Relaxed surfaces of Ho2CF2 (P-3m1)

Miller indices refer to the conventional cell with roughly a = 3.6 Å, c = 6.3 Å. A slab's termination, or an adsorbate's site, needn't be the most stable one. Unless it was free, the lattice is the bulk crystal's, which may come from another functional.

A (0001) slab (2 C, 4 F and 4 Ho atoms), relaxed in r2SCAN:
10
Lattice="3.6353 0 0 -1.8176 3.1482 0 0 0 26.4731" pbc="T T F"
F 0 2.099 7.649
Ho 1.818 1.049 8.76
C 0 0 10.103
Ho 0 2.099 11.438
F 1.818 1.049 12.531
F 0 2.099 13.942
Ho 1.818 1.049 15.035
C 0 0 16.37
Ho 0 2.099 17.713
F 1.818 1.049 18.824

A (01-11) slab (6 C, 12 F and 12 Ho atoms), relaxed in r2SCAN:
30
Lattice="3.6353 0 0 -1.8176 7.0205 0 0 0 30.983" pbc="T T F"
F 1.818 3.994 7.546
Ho 0 5.356 8.246
C 1.818 6.968 8.61
Ho 1.818 1.628 8.793
F 0 3.109 9.205
F 0 5.269 10.475
Ho 1.818 6.765 10.956
C 1.818 1.424 11.264
Ho 0 3.072 11.603
F 1.818 4.532 12.063
F 1.818 6.739 13.323
Ho 1.818 1.166 13.749
C 0 2.828 14.081
Ho 1.818 4.493 14.423
F 0 5.932 14.881
F 1.818 1.127 16.102
Ho 0 2.566 16.56
C 1.818 4.231 16.902
Ho 0 5.893 17.234
F 0 0.32 17.66
F 0 2.527 18.92
Ho 1.818 3.987 19.38
C 0 5.634 19.719
Ho 0 0.294 20.027
F 1.818 1.79 20.508
F 1.818 3.95 21.778
Ho 0 5.43 22.19
C 0 0.091 22.373
Ho 1.818 1.703 22.737
F 0 3.064 23.437

A (01-13) slab (6 C, 12 F and 12 Ho atoms), relaxed in r2SCAN:
30
Lattice="3.6353 0 0 -1.8176 11.3392 0 0 0 25.7745" pbc="T T F"
F 0 3.144 7.697
Ho 1.818 1.647 8.151
C 0 0.112 8.725
F 1.818 8.42 9.18
Ho 0 9.844 9.153
F 1.818 5.618 9.383
Ho 0 4.232 9.767
C 1.818 2.621 10.34
Ho 0 1.021 10.885
F 0 8.3 11.077
F 0 10.801 11.154
Ho 1.818 6.844 11.427
C 0 5.252 12.034
Ho 1.818 3.663 12.572
F 0 2.174 12.919
F 1.818 10.937 12.855
Ho 0 9.448 13.202
C 1.818 7.859 13.74
Ho 0 6.267 14.348
F 1.818 2.311 14.62
F 1.818 4.811 14.698
Ho 0 0.751 14.89
C 0 10.49 15.434
Ho 1.818 8.879 16.007
F 0 7.493 16.392
Ho 1.818 3.267 16.622
F 0 4.691 16.594
C 0 1.66 17.049
Ho 1.818 0.125 17.624
F 1.818 9.968 18.077

A (01-12) slab (6 C, 12 F and 12 Ho atoms), relaxed in r2SCAN:
30
Lattice="3.6353 0 0 0 8.8894 0 0 0 26.9296" pbc="T T F"
F 0 3.04 7.56
Ho 1.818 1.604 7.803
F 0 5.761 8.041
C 0 8.851 8.15
Ho 1.818 7.245 8.289
Ho 0 3.947 9.791
F 1.818 5.451 9.857
C 1.818 2.261 10.098
Ho 0 0.554 10.412
F 1.818 7.887 10.443
Ho 1.818 6.158 12.16
F 0 7.715 12.173
C 0 4.505 12.309
Ho 1.818 2.821 12.502
F 0 1.345 12.615
F 1.818 0.915 14.315
Ho 0 8.329 14.427
C 1.818 6.645 14.621
F 1.818 3.435 14.756
Ho 0 4.992 14.769
Ho 1.818 1.706 16.518
F 0 3.263 16.487
C 0 0 16.831
F 0 5.699 17.073
Ho 1.818 7.203 17.139
Ho 0 3.905 18.64
C 1.818 2.299 18.78
F 1.818 5.389 18.889
Ho 0 0.656 19.126
F 1.818 8.11 19.369
